Relaxed structures from a DFT study of these cases:
- W on Ga's site with added H near the interface of amorphous HfO2 on amorphous InGa3Zn2O8
- W on Ga's site near the interface of amorphous HfO2 on amorphous InGa3Zn2O8

They can include metastable forms and reference structures, such as a clean host or a free molecule. Learned potentials proposed many of the starting structures, and made any amorphous part.

A periodic cell (Ga29Hf40In10O160WZn20, charge +3), relaxed in r2SCAN:
260
Lattice="11 0 0 0 11 0 0 0 25.96" pbc="T T T"
Ga 0.916 4.87 0.151
O 0.666 1.387 0.438
Ga 1.849 9.371 0.514
O 4.349 10.95 0.638
O 4.555 5.729 0.737
O 0.555 8.087 0.831
Zn 4.853 1.837 0.93
O 10.315 5.817 0.929
O 3.465 8.45 0.887
In 9.767 2.442 1.04
O 7.749 9.959 1.287
O 1.864 5.572 1.638
Zn 7.335 0.834 1.673
O 7.25 5.832 1.66
Zn 7.153 7.942 1.685
In 9.85 9.837 1.754
O 1.105 10.382 1.911
Zn 5.771 4.549 1.965
Ga 1.474 1.304 2.147
O 3.25 1.974 2.129
O 6.272 2.597 2.084
Ga 4.561 9.761 2.07
O 9.111 7.785 2.239
Zn 2.738 3.851 2.336
Ga 0.503 6.8 2.265
O 9.388 0.872 2.426
In 3.483 6.806 2.381
O 0.833 3.123 2.482
O 8.934 3.663 2.532
Ga 8.958 5.533 2.477
O 5.332 8.077 2.754
O 5.811 0.056 2.963
O 1.688 7.858 3.201
O 4.231 4.796 3.259
O 10.62 5.767 3.547
O 3.401 10.123 3.482
Zn 7.545 2.823 3.574
Zn 4.093 0.994 3.68
Ga 1.524 9.683 3.683
O 10.314 9.672 3.939
O 1.2 0.728 4.046
Ga 0.374 4.133 3.971
O 8.171 6.063 4.193
In 9.058 7.976 4.344
In 10.092 0.8 4.436
Ga 6.761 10.619 4.442
O 3.628 6.967 4.63
Ga 5.49 7.838 4.606
O 7.108 8.854 4.72
O 8.02 0.963 4.912
O 10.397 2.917 4.99
O 6.55 3.533 5.04
O 1.912 4.639 4.952
Ga 3.745 5.113 5.028
O 3.634 1.958 5.236
Ga 7.238 5.154 5.419
O 5.803 6.289 5.61
O 1.643 9.369 5.577
O 5.84 0.225 5.933
Ga 2.788 8.022 5.877
In 1.893 1.159 6.003
Zn 4.983 2.893 6.135
O 9.806 7.837 6.25
O 4.583 8.65 6.273
O 10.79 0.298 6.543
Zn 10.991 9.284 6.597
Ga 7.388 1.127 6.707
Ga 10.468 3.258 6.777
O 3.885 4.548 6.878
Zn 1.756 5.114 6.871
Ga 4.688 10.345 7.019
O 10.835 5.017 7.089
O 8.074 5.184 7.086
Ga 9.547 6.325 7.2
O 1.15 2.652 7.315
O 2.162 7.073 7.334
Zn 5.689 7.201 7.281
O 2.992 10.956 7.395
O 9.056 2.277 7.505
O 6.243 2.356 7.505
O 8.187 10.759 7.777
Ga 9.848 0.575 8.141
O 7.144 7.731 8.368
In 7.662 3.643 8.515
O 0.324 9.734 8.648
O 5.566 10.409 8.621
O 4.638 6.548 8.787
Ga 4.24 4.641 8.903
O 9.876 7.045 8.87
Ga 7.248 9.496 8.854
Ga 2.104 10.295 8.864
Ga 2.883 7.181 9.044
Zn 1.8 2.628 9.063
Zn 5.381 1.463 9.165
O 3.829 2.867 9.222
O 9.376 4.492 9.629
O 3.129 8.943 9.646
O 6.165 4.637 9.732
O 2.49 5.495 9.704
O 1.976 0.746 9.936
O 7.126 2.063 9.896
O 9.96 0.889 9.957
In 6.345 6.766 10.157
Ga 10.517 9.051 10.174
O 8.718 9.424 10.233
W 9.835 6.044 10.401
O 6.257 8.949 10.591
Ga 4.589 9.844 10.714
O 4.726 0.663 10.831
O 1.267 3.138 10.841
O 0.277 7.473 10.775
Ga 8.399 1.213 10.911
O 8.325 6.545 11.15
Zn 0.595 0.616 11.203
In 3.275 2.027 11.345
Zn 6.845 3.504 11.351
Ga 1.944 4.866 11.456
O 10.96 5.236 11.677
O 3.586 4.046 11.802
Ga 7.67 9.349 11.775
O 5.274 6.586 11.916
O 0.169 9.703 11.905
O 8.486 2.688 11.97
O 7.561 0.148 12.22
In 10.399 3.216 12.235
O 4.237 9.292 12.415
Ga 0.914 8.016 12.586
Ga 4.804 5.034 12.677
O 10.812 1.258 12.794
O 2.013 6.378 12.79
O 2.546 0.964 12.971
O 6.124 3.81 13.06
Zn 5.554 8.067 13.179
O 7.479 8.344 13.22
O 1.164 3.694 13.452
O 10.436 7.367 13.528
Zn 10.3 10.507 13.502
Zn 3.191 10.231 13.647
O 9.557 4.402 13.837
Hf 0.211 5.525 14.025
O 1.913 8.605 14.132
Hf 7.093 0.788 14.22
Hf 1.345 1.876 14.329
Zn 8.791 7.603 14.441
O 4.349 5.275 14.478
O 8.75 10.654 14.667
Hf 3.14 6.985 14.758
O 5.38 1.885 14.89
O 4.914 7.944 14.984
O 0.445 10.973 15.143
Hf 5.711 3.91 15.161
O 10.613 2.381 15.349
O 6.051 10.499 15.299
O 8.052 2.099 15.373
O 1.721 5.676 15.395
O 3.11 10.564 15.542
O 2.612 2.44 15.737
O 7.301 4.965 15.661
Hf 9.195 3.952 15.814
O 10.204 5.762 15.82
Hf 9.676 0.818 16.097
O 7.997 7.833 16.122
Hf 1.403 9.508 16.289
Hf 4.56 0.688 16.364
Hf 6.183 8.752 16.466
O 2.668 7.721 16.626
O 10.985 8.025 16.74
O 5.356 3.936 17.125
O 0.186 3.924 17.185
Hf 0.78 6.165 17.157
O 10.244 10.328 17.445
Hf 2.006 3.061 17.515
O 5.516 7.186 17.613
O 6.079 1.172 17.658
O 8.536 4.254 17.735
O 4.855 9.803 17.7
Hf 6.917 5.563 17.805
Hf 9.173 8.435 17.768
O 9.501 1.782 17.886
O 7.518 9.658 17.892
O 3.607 1.765 18.002
O 2.161 10.02 17.998
O 2.368 4.963 18.084
Hf 3.683 8.095 18.454
O 1.091 1.608 18.592
O 8.285 6.809 18.684
Hf 5.394 2.795 18.858
Hf 10.107 3.593 18.927
O 10.816 5.72 18.939
O 1.704 7.516 19.046
Hf 10.256 0.39 19.211
Hf 6.596 10.986 19.278
Hf 2.797 0.397 19.432
O 6.212 4.706 19.464
O 10.178 8.413 19.555
O 3.909 6.492 19.733
O 7.063 2.071 19.824
Hf 1.855 5.636 19.998
O 4.781 0.92 20.052
O 3.439 9.425 20.093
O 8.52 10.782 20.099
O 0.911 3.812 20.224
O 8.967 4.501 20.324
O 0.875 10.749 20.291
O 9.989 2.039 20.44
O 4.252 3.433 20.432
Hf 9.516 6.474 20.473
Hf 0.974 8.743 20.577
O 6.251 9.736 20.907
O 2.473 1.561 21.148
Hf 4.815 5.321 21.193
Hf 7.665 3.281 21.308
O 0.455 6.747 21.316
O 8.117 7.667 21.324
Hf 0.665 2.249 21.525
O 2.736 5.576 21.797
Hf 8.196 9.616 21.797
Hf 4.489 9.03 21.877
Hf 4.306 2.004 22.017
O 6.702 4.913 22.015
O 5.362 7.167 22.048
O 10.347 9.399 21.96
O 2.367 8.421 22.12
O 6.308 2.142 22.509
O 9.19 5.729 22.53
O 4.33 10.953 22.529
O 8.793 2.78 22.908
O 4.319 3.962 22.899
Hf 7.291 6.697 22.969
O 0.598 3.461 23.107
Hf 1.712 6.773 23.106
O 0.493 0.938 23.236
O 7.186 8.755 23.436
O 8.748 10.749 23.467
Hf 10.74 10.15 23.749
Hf 9.773 4.322 23.814
O 3.253 1.725 24.029
O 0.444 8.22 24.011
O 4.279 8.907 24.018
Hf 7.18 2.211 24.399
O 3.15 6.326 24.436
O 0.354 5.791 24.495
O 5.84 5.945 24.476
Hf 3.991 10.854 24.546
O 6.134 0.33 24.69
Hf 1.352 2.148 24.685
Hf 4.205 4.466 24.777
O 8.464 6.752 24.77
O 8.141 3.948 25.019
O 1.948 10.373 24.951
Hf 7.553 9.958 25.108
Hf 4.685 7.447 25.345
O 5.512 3.018 25.401
Hf 10.24 7.362 25.391
O 10.755 3.49 25.505
O 2.404 3.799 25.546
O 9.675 9.445 25.49
Zn 7.301 5.489 25.759
O 8.285 1.283 25.855
O 6.317 8.414 25.92

A periodic cell (Ga29Hf40In10O160WZn20, charge +2, net moment 1 μB), relaxed in r2SCAN:
260
Lattice="11 0 0 0 11 0 0 0 25.96" pbc="T T T"
Ga 0.905 4.904 0.161
O 0.608 1.396 0.426
Ga 1.869 9.344 0.523
O 4.43 10.93 0.625
O 4.55 5.718 0.78
O 0.65 7.994 0.756
Zn 4.864 1.845 0.912
O 10.296 5.825 0.937
O 3.502 8.444 0.924
In 9.67 2.447 0.977
O 7.707 9.965 1.324
O 1.857 5.596 1.641
Zn 7.286 0.831 1.731
O 7.21 5.819 1.681
Zn 7.15 7.94 1.747
In 9.807 9.872 1.792
O 1.04 10.35 1.868
O 3.215 1.961 2.036
Ga 1.42 1.314 2.132
O 6.261 2.604 2.111
Zn 5.726 4.555 2.128
Ga 4.594 9.751 2.086
Zn 2.723 3.846 2.233
Ga 0.497 6.813 2.249
O 9.134 7.815 2.214
O 9.367 0.904 2.452
O 0.855 3.159 2.508
O 8.996 3.686 2.533
Ga 8.924 5.56 2.467
In 3.485 6.82 2.462
O 5.345 8.069 2.842
O 5.803 0.045 3.022
O 1.669 7.849 3.241
O 4.059 4.805 3.338
O 3.353 10.147 3.397
O 10.565 5.835 3.546
Zn 4.058 1 3.611
Zn 7.644 2.8 3.587
Ga 1.495 9.692 3.655
Ga 0.275 4.157 3.939
O 1.16 0.742 3.988
O 10.351 9.64 3.951
O 8.121 6.136 4.161
In 9.171 7.926 4.386
In 10.083 0.814 4.493
Ga 6.787 10.637 4.502
Ga 5.627 7.823 4.697
O 7.232 8.884 4.696
O 3.662 6.992 4.758
O 8.012 1.025 4.913
O 6.58 3.683 4.871
O 10.366 2.999 5.043
O 1.589 4.949 5.096
Ga 3.436 5.13 5.088
O 3.59 1.952 5.155
Ga 7.318 5.204 5.492
O 1.768 9.528 5.563
O 5.987 6.417 5.798
Zn 5.094 2.852 5.869
O 5.909 0.194 6.02
In 1.95 0.958 5.979
Ga 2.918 8.176 5.966
O 10.134 7.568 6.294
Zn 0.781 6.176 6.411
O 4.689 8.688 6.355
O 10.746 0.174 6.461
O 4.104 4.457 6.643
Zn 0.127 9.252 6.662
Ga 7.484 1.113 6.801
Ga 10.591 3.247 6.842
O 8.298 5.151 7.079
Ga 4.806 10.346 7.176
O 6.259 2.407 7.347
O 1.05 2.247 7.366
O 2.002 7.417 7.391
O 3.138 0.046 7.512
O 9.119 2.236 7.455
Zn 5.614 7.203 7.484
O 0.031 4.872 7.608
Ga 9.011 6.785 7.633
O 8.333 10.661 7.713
O 7.447 7.731 8.008
Ga 9.945 0.569 8.156
In 7.709 3.589 8.54
Ga 4.322 4.572 8.462
O 0.42 9.84 8.649
O 5.786 10.255 8.705
O 4.315 6.518 8.819
Ga 7.465 9.406 8.839
Zn 1.86 2.611 8.995
O 10.269 6.982 9.039
Ga 2.221 10.381 8.987
Zn 5.394 1.651 9.068
O 3.774 2.945 9.157
O 6.052 4.682 9.175
Ga 2.581 7.33 9.258
O 7.239 1.791 9.514
O 3.417 9.072 9.494
O 9.381 4.354 9.583
W 10.929 5.185 9.637
O 1.95 5.592 9.709
O 9.889 0.902 9.98
Ga 10.694 8.702 10.002
O 1.958 0.828 10.087
O 8.865 9.084 10.136
In 5.953 6.424 10.296
O 0.877 3.465 10.446
O 6.368 8.545 10.445
Ga 4.896 9.815 10.547
O 4.827 0.675 10.639
O 1.304 7.98 10.626
Ga 8.263 1.376 10.893
Zn 0.42 0.413 11.144
O 7.843 6.258 11.198
In 3.413 1.923 11.326
Ga 7.987 8.082 11.434
Ga 1.902 4.861 11.617
O 10.947 5.45 11.596
O 8.461 3.017 11.651
O 3.532 3.966 11.752
O 10.871 9.613 11.854
In 10.395 3.201 12.088
O 4.963 6.568 12.106
O 7.768 0.355 12.343
O 4.575 9.505 12.344
Zn 7.879 4.725 12.408
Ga 1.032 8.157 12.511
O 10.768 1.235 12.76
Ga 4.738 4.899 12.755
O 2.054 6.36 12.851
O 2.603 1 12.97
Zn 9.562 10.575 12.977
O 1.126 3.719 13.237
O 6.251 3.965 13.165
Zn 5.706 8.177 13.164
O 7.671 8.42 13.167
O 10.549 7.464 13.479
Zn 3.348 10.256 13.545
O 9.4 4.529 13.694
Hf 0.169 5.592 13.884
O 2.062 8.667 14.021
Hf 7.075 0.791 14.226
Hf 1.272 1.831 14.258
Zn 8.96 7.771 14.49
O 4.264 5.124 14.564
Hf 3.176 6.926 14.685
O 8.728 10.687 14.76
O 5.335 1.859 14.902
O 4.972 7.876 14.931
O 10.54 2.512 15.204
Hf 5.733 3.863 15.217
O 0.515 0.135 15.303
O 7.995 2.199 15.314
O 1.649 5.712 15.316
O 6.048 10.457 15.317
O 3.162 10.57 15.452
O 2.48 2.546 15.646
O 7.269 5.026 15.699
O 10.167 5.818 15.713
Hf 9.17 4.024 15.791
Hf 9.716 0.878 16.046
O 8.03 7.918 16.102
Hf 1.48 9.539 16.174
Hf 4.592 0.607 16.383
Hf 6.178 8.711 16.453
O 2.68 7.706 16.564
O 10.988 8.099 16.695
O 0.156 3.974 17.13
Hf 0.757 6.214 17.078
O 5.375 3.942 17.185
Hf 1.985 3.099 17.443
O 10.067 10.38 17.472
O 5.498 7.156 17.607
O 6.083 1.145 17.691
O 8.533 4.269 17.704
O 4.806 9.766 17.653
Hf 6.893 5.552 17.836
Hf 9.154 8.486 17.774
O 3.586 1.778 17.938
O 9.517 1.847 17.851
O 2.151 10.075 17.91
O 2.34 5.002 18.034
O 7.425 9.588 17.983
Hf 3.661 8.089 18.415
O 1.067 1.67 18.574
O 8.269 6.819 18.667
Hf 5.367 2.778 18.878
Hf 10.113 3.627 18.896
O 10.811 5.752 18.895
O 1.692 7.55 19.011
Hf 10.223 0.446 19.19
Hf 6.587 10.978 19.32
Hf 2.744 0.431 19.392
O 6.208 4.684 19.516
O 10.171 8.416 19.555
O 3.892 6.498 19.725
O 7.04 2.064 19.844
O 4.728 0.923 20.04
Hf 1.838 5.665 19.958
O 3.393 9.432 20.063
O 8.511 10.797 20.119
O 0.881 3.861 20.23
O 0.85 10.749 20.219
O 8.93 4.519 20.262
O 9.958 2.084 20.448
O 4.212 3.44 20.434
Hf 9.506 6.489 20.434
Hf 0.967 8.759 20.559
O 6.24 9.766 20.984
O 2.415 1.587 21.138
Hf 4.786 5.327 21.202
Hf 7.656 3.313 21.292
O 0.451 6.771 21.291
O 8.107 7.681 21.311
Hf 0.624 2.319 21.542
O 2.709 5.594 21.778
Hf 8.206 9.623 21.821
Hf 4.441 9.033 21.869
Hf 4.258 2.009 22.017
O 6.67 4.912 22.043
O 5.36 7.183 22.047
O 10.346 9.448 21.957
O 2.348 8.438 22.133
O 9.187 5.708 22.444
O 6.267 2.153 22.486
O 4.249 10.952 22.518
O 8.736 2.855 22.943
O 4.274 3.972 22.903
Hf 7.307 6.681 22.95
O 0.538 3.505 23.135
Hf 1.692 6.775 23.1
O 0.485 0.959 23.246
O 7.328 8.695 23.514
O 8.746 10.78 23.49
Hf 10.729 10.168 23.759
Hf 9.691 4.416 23.895
O 3.22 1.734 24.041
O 0.378 8.217 23.983
O 4.324 8.908 24.026
Hf 7.158 2.175 24.367
O 3.154 6.345 24.429
O 0.355 5.812 24.504
O 5.838 5.932 24.492
Hf 3.975 10.856 24.544
O 6.118 0.308 24.613
Hf 1.314 2.193 24.687
O 8.553 6.452 24.718
Hf 4.198 4.47 24.785
O 1.959 10.338 24.958
O 8.149 3.827 25.169
Hf 7.543 9.981 25.153
O 5.499 2.998 25.365
Hf 4.696 7.441 25.371
Hf 10.215 7.377 25.405
O 10.749 3.521 25.521
O 9.654 9.426 25.518
O 2.397 3.819 25.569
Zn 7.236 5.395 25.796
O 8.224 1.195 25.857
O 6.36 8.369 25.937

A periodic cell (Ga29Hf40In10O160WZn20, charge +2, net moment 1 μB), relaxed in r2SCAN:
260
Lattice="11 0 0 0 11 0 0 0 25.96" pbc="T T T"
Ga 0.906 4.897 0.129
O 0.671 1.44 0.489
Ga 1.828 9.41 0.553
O 4.363 10.962 0.642
O 4.536 5.739 0.792
O 10.312 5.864 0.914
O 0.466 8.175 0.867
O 3.436 8.466 0.909
Zn 4.863 1.852 0.952
In 9.756 2.441 1.049
O 7.759 9.953 1.298
O 1.854 5.609 1.604
Zn 7.338 0.832 1.705
O 7.212 5.838 1.708
Zn 7.121 7.961 1.741
In 9.841 9.8 1.811
Zn 5.705 4.574 2.043
O 1.1 10.414 1.959
O 3.247 1.993 2.127
O 6.256 2.643 2.119
Ga 4.54 9.787 2.093
Ga 1.47 1.328 2.206
Ga 0.505 6.823 2.247
Zn 2.717 3.873 2.307
O 9.05 7.76 2.333
O 9.387 0.872 2.456
O 8.964 3.704 2.518
Ga 8.936 5.589 2.516
In 3.472 6.816 2.469
O 0.861 3.159 2.581
O 5.284 8.098 2.813
O 5.813 0.077 2.97
O 1.702 7.876 3.182
O 4.096 4.816 3.368
O 10.625 5.819 3.542
O 3.393 10.173 3.5
Zn 7.59 2.869 3.578
Zn 4.086 1.037 3.716
Ga 1.53 9.691 3.727
Ga 0.299 4.165 4.025
O 10.322 9.642 3.983
O 1.187 0.76 4.093
O 8.226 6.001 4.293
In 10.09 0.804 4.487
In 9.084 7.93 4.461
Ga 6.766 10.63 4.454
Ga 5.493 7.873 4.668
O 7.135 8.87 4.702
O 3.577 6.959 4.77
O 8.03 0.95 4.936
O 10.285 2.989 5.036
O 6.612 3.495 5.074
O 3.587 2.072 5.214
O 1.686 4.795 5.196
Ga 3.546 5.093 5.166
Ga 7.212 5.137 5.5
O 5.884 6.377 5.636
O 1.651 9.37 5.601
O 5.83 0.234 5.935
Ga 2.837 8.085 6.02
In 1.887 1.232 6.056
Zn 5.033 2.88 6.133
O 4.625 8.68 6.319
O 9.841 7.785 6.401
O 10.783 0.307 6.546
Zn 0.004 9.301 6.636
Ga 7.417 1.083 6.743
Ga 10.352 3.348 6.833
O 4.123 4.53 6.85
Zn 1.103 5.737 6.796
Ga 4.742 10.356 7.101
O 0.983 2.63 7.344
O 7.851 5.157 7.261
O 3.042 0.019 7.402
O 10.437 5.102 7.373
Zn 5.672 7.142 7.358
O 2.049 7.249 7.481
O 6.218 2.252 7.559
O 8.992 2.273 7.561
Ga 9.071 6.577 7.561
O 8.262 10.704 7.753
O 7.412 7.633 8.148
Ga 9.877 0.576 8.18
In 7.54 3.567 8.606
O 0.335 9.787 8.639
O 5.73 10.339 8.637
Ga 4.123 4.631 8.802
O 4.509 6.641 8.791
Ga 7.394 9.37 8.814
Ga 2.153 10.318 8.873
Zn 1.69 2.703 9.054
Zn 5.324 1.505 9.174
O 3.701 2.828 9.179
O 9.998 7.014 9.242
Ga 2.662 7.244 9.317
O 3.345 9.056 9.49
O 5.949 4.564 9.665
O 2.516 5.395 9.695
O 1.868 0.756 9.934
O 9.833 0.934 10.005
O 7.074 2.034 10.054
Ga 10.669 8.772 10.076
In 6.085 6.607 10.212
O 8.834 9.299 10.18
O 8.871 4.048 10.388
W 9.505 5.778 10.544
O 6.335 8.721 10.469
O 1.233 7.782 10.557
Ga 4.744 9.799 10.607
O 4.701 0.623 10.752
O 1.053 3.145 10.804
Ga 8.249 0.95 10.977
Zn 0.442 0.436 11.117
O 8.022 6.554 11.139
In 3.196 1.918 11.258
Ga 1.902 4.762 11.401
Zn 6.98 3.348 11.514
O 10.969 5.394 11.567
Ga 7.781 8.993 11.703
O 3.497 3.886 11.859
O 0.039 9.57 11.866
O 5.014 6.568 11.976
O 7.428 10.767 12.138
In 10.214 3.059 12.206
O 4.42 9.318 12.352
O 8.274 2.101 12.472
Ga 1.109 7.99 12.467
Ga 4.686 4.95 12.668
O 10.864 1.171 12.764
O 2.059 6.249 12.799
O 2.597 0.919 12.964
O 6.189 3.974 13.048
Zn 5.616 8.033 13.18
O 1.075 3.647 13.348
O 7.556 8.147 13.256
O 10.547 7.359 13.389
Zn 10.316 10.398 13.482
Zn 3.335 10.216 13.572
O 9.517 4.394 13.701
Hf 0.244 5.495 13.903
O 2.041 8.579 14.036
Hf 7.206 0.834 14.06
Hf 1.344 1.847 14.24
O 4.327 5.184 14.508
Zn 8.903 7.408 14.464
O 8.777 10.696 14.614
Hf 3.175 6.91 14.716
O 5.45 1.892 14.8
O 4.931 7.898 14.972
Hf 5.773 3.901 15.136
O 0.454 10.944 15.135
O 6.111 10.508 15.243
O 10.63 2.384 15.309
O 8.07 2.129 15.373
O 1.69 5.657 15.351
O 3.173 10.56 15.477
O 2.597 2.47 15.644
O 7.334 5.004 15.639
O 10.163 5.811 15.68
Hf 9.21 3.961 15.774
Hf 9.678 0.835 16.069
O 8.04 7.857 16.105
Hf 1.5 9.49 16.193
Hf 4.66 0.666 16.274
Hf 6.215 8.759 16.4
O 2.685 7.684 16.584
O 0.002 8.059 16.701
O 5.407 3.94 17.104
O 0.157 3.977 17.115
Hf 0.757 6.181 17.09
Hf 2 3.067 17.412
O 10.142 10.353 17.454
O 6.093 1.172 17.643
O 5.538 7.191 17.587
O 4.863 9.796 17.638
O 8.558 4.272 17.692
Hf 6.922 5.574 17.787
Hf 9.171 8.46 17.751
O 3.612 1.791 17.933
O 9.516 1.821 17.866
O 7.489 9.634 17.907
O 2.168 10.039 17.924
O 2.345 4.959 18.04
Hf 3.706 8.097 18.409
O 1.09 1.651 18.539
O 8.288 6.815 18.679
Hf 5.385 2.796 18.83
Hf 10.121 3.617 18.897
O 10.821 5.741 18.904
O 1.716 7.536 19.018
Hf 10.235 0.418 19.191
Hf 6.587 10.98 19.263
Hf 2.788 0.423 19.362
O 6.216 4.706 19.453
O 10.18 8.409 19.547
O 3.915 6.486 19.692
O 7.048 2.074 19.816
O 4.759 0.923 20.015
Hf 1.853 5.652 19.953
O 3.443 9.434 20.05
O 8.509 10.792 20.093
O 0.893 3.845 20.234
O 0.874 10.75 20.221
O 8.961 4.51 20.293
O 9.993 2.061 20.43
O 4.254 3.437 20.419
Hf 9.509 6.488 20.451
Hf 0.975 8.752 20.539
O 6.241 9.749 20.91
O 2.455 1.566 21.116
Hf 4.807 5.33 21.169
Hf 7.654 3.297 21.286
O 0.454 6.761 21.296
O 8.114 7.676 21.329
Hf 0.66 2.279 21.523
O 2.734 5.599 21.764
Hf 8.181 9.628 21.794
Hf 4.467 9.041 21.861
O 10.338 9.425 21.949
Hf 4.288 2.006 21.998
O 6.686 4.923 22.009
O 5.35 7.178 22.037
O 2.365 8.438 22.098
O 6.29 2.155 22.497
O 9.176 5.731 22.517
O 4.313 10.958 22.524
O 8.778 2.795 22.895
O 4.296 3.967 22.89
Hf 7.277 6.7 22.97
O 0.59 3.469 23.12
Hf 1.711 6.786 23.083
O 0.479 0.951 23.243
O 7.187 8.753 23.447
O 8.723 10.77 23.462
Hf 10.717 10.164 23.738
Hf 9.752 4.333 23.814
O 3.237 1.73 24.018
O 0.458 8.243 24.01
O 4.269 8.912 24.028
Hf 7.166 2.213 24.388
O 3.14 6.333 24.433
O 0.345 5.809 24.471
O 5.82 5.955 24.502
Hf 3.987 10.862 24.551
O 6.127 0.332 24.68
Hf 1.345 2.151 24.702
Hf 4.204 4.472 24.765
O 8.457 6.736 24.772
O 8.109 3.963 25.004
O 1.939 10.413 24.987
Hf 7.539 9.951 25.119
O 5.498 3.014 25.39
Hf 10.23 7.379 25.37
Hf 4.652 7.457 25.381
O 10.737 3.511 25.512
O 2.395 3.813 25.538
O 9.64 9.444 25.463
Zn 7.285 5.494 25.8
O 8.257 1.303 25.879
O 6.296 8.415 25.95
